Relaxed structures: GaAs0.4375Sb0.5625/In0.1875Ga0.8125As0.5Sb0.5 on InAs(001)

Each layer is strained to the substrate's lattice, and an alloy is one quasirandom cell.

Bulk In0.1875Ga0.8125As0.5Sb0.5, strained in its (001) plane (8 As, 13 Ga, 3 In and 8 Sb atoms), relaxed in r2SCAN+rVV10:
32
Lattice="8.6069 0 0 0 8.6069 0 0 0 11.6662" pbc="T T T"
Ga 4.225 4.327 0.675
Ga 0.109 4.43 0.743
In 8.601 8.494 0.841
Ga 4.305 8.584 0.762
As 2.205 4.341 2.115
Sb 6.428 4.347 2.143
As 2.274 8.587 2.204
As 6.328 8.566 2.217
Ga 6.414 2.062 3.542
Ga 2.196 2.181 3.452
Ga 2.283 6.444 3.539
Ga 6.309 6.543 3.633
Sb 0.006 6.418 4.946
Sb 0.027 2.189 4.97
As 4.279 6.482 5.043
Sb 4.274 2.132 5.084
Ga 4.306 4.436 6.428
Ga 8.574 4.322 6.516
Ga 4.222 8.474 6.552
In 0.099 8.587 6.663
Sb 6.397 4.336 8.043
Sb 2.177 4.408 7.956
As 2.29 8.46 8.085
Sb 6.342 8.581 8.158
In 2.294 2.071 9.478
Ga 6.297 2.187 9.597
Ga 2.198 6.499 9.579
Ga 6.425 6.426 9.679
As 0.039 6.397 10.914
Sb 8.548 2.22 10.979
As 4.277 6.464 11.018
As 4.351 2.141 11.103

A superlattice of the two layers (21 As, 44 Ga, 4 In and 27 Sb atoms), relaxed in r2SCAN:
96
Lattice="8.6069 0 0 0 8.6069 0 0 0 34.7289" pbc="T T T"
Ga 8.598 4.307 0.581
Ga 4.308 4.383 0.611
Ga 0.119 8.604 0.712
Ga 4.193 8.556 0.685
As 2.15 0.008 2.127
Sb 6.465 0.004 2.129
Sb 2.134 4.305 2.086
Sb 6.472 4.307 2.14
Ga 2.091 2.073 3.546
Ga 2.137 6.547 3.497
Ga 6.465 6.467 3.65
Ga 6.543 2.145 3.684
As 0.067 2.137 5.014
Sb 4.263 2.141 5.078
Sb 0.055 6.469 5.087
Sb 4.245 6.468 5.08
Ga 0.11 0.122 6.482
Ga 0.119 4.181 6.471
Ga 4.188 0.005 6.604
Ga 4.177 4.299 6.589
Sb 6.49 0.035 7.934
Sb 6.486 4.272 7.947
As 2.11 0.033 7.959
As 2.111 4.271 7.962
Ga 2.132 2.148 9.333
Ga 2.052 6.457 9.254
Ga 6.591 6.475 9.398
Ga 6.466 2.134 9.492
As 0.043 2.146 10.74
As 4.256 2.128 10.714
As 0.06 6.47 10.742
Sb 4.279 6.472 10.736
Ga 0.042 4.302 12.036
Ga 0.102 0.014 12.094
Ga 4.277 4.175 12.091
Ga 4.195 0.123 12.187
Sb 6.474 4.263 13.542
Sb 6.488 0.043 13.577
As 2.111 0.054 13.563
Sb 2.145 4.282 13.597
Ga 2.167 6.585 14.928
Ga 6.433 6.443 15.015
Ga 2.038 2.059 15.058
Ga 6.586 2.168 15.153
Sb 0.029 6.402 16.448
Sb 4.278 2.107 16.508
As 0.042 2.203 16.541
Sb 4.269 6.505 16.521
Ga 0.115 4.237 17.958
Ga 4.18 4.293 17.951
Ga 4.291 0.016 18.112
In 0 0.052 18.081
As 2.175 4.292 19.396
Sb 6.424 4.286 19.371
As 6.349 0.002 19.495
As 2.245 8.605 19.51
Ga 2.192 2.173 20.772
Ga 2.232 6.428 20.792
Ga 6.334 6.526 20.838
Ga 6.402 2.066 20.851
Sb 8.592 6.408 22.22
As 4.28 6.473 22.248
Sb 0.018 2.191 22.265
Sb 4.27 2.133 22.382
Ga 4.307 4.454 23.681
Ga 8.567 4.321 23.793
Ga 4.227 8.451 23.797
In 0.097 8.58 23.934
Sb 2.18 4.413 25.21
Sb 6.39 4.336 25.303
As 2.299 8.45 25.338
Sb 6.336 8.575 25.415
In 2.301 2.071 26.725
Ga 2.205 6.493 26.833
Ga 6.294 2.184 26.851
Ga 6.424 6.422 26.926
As 0.04 6.398 28.146
Sb 8.55 2.222 28.229
As 4.283 6.455 28.264
As 4.353 2.146 28.358
Ga 4.234 4.332 29.605
Ga 0.111 4.444 29.646
In 8.605 8.483 29.744
Ga 4.31 8.576 29.654
As 2.195 4.352 31.025
Sb 6.448 4.361 31.07
As 6.325 8.546 31.108
As 2.286 8.58 31.089
Ga 2.184 2.174 32.319
Ga 6.433 2.045 32.408
Ga 2.293 6.459 32.454
Ga 6.3 6.557 32.577
Sb 0.031 2.109 33.852
Sb 4.281 2.153 33.906
Sb 0.026 6.501 33.87
As 4.262 6.482 33.997
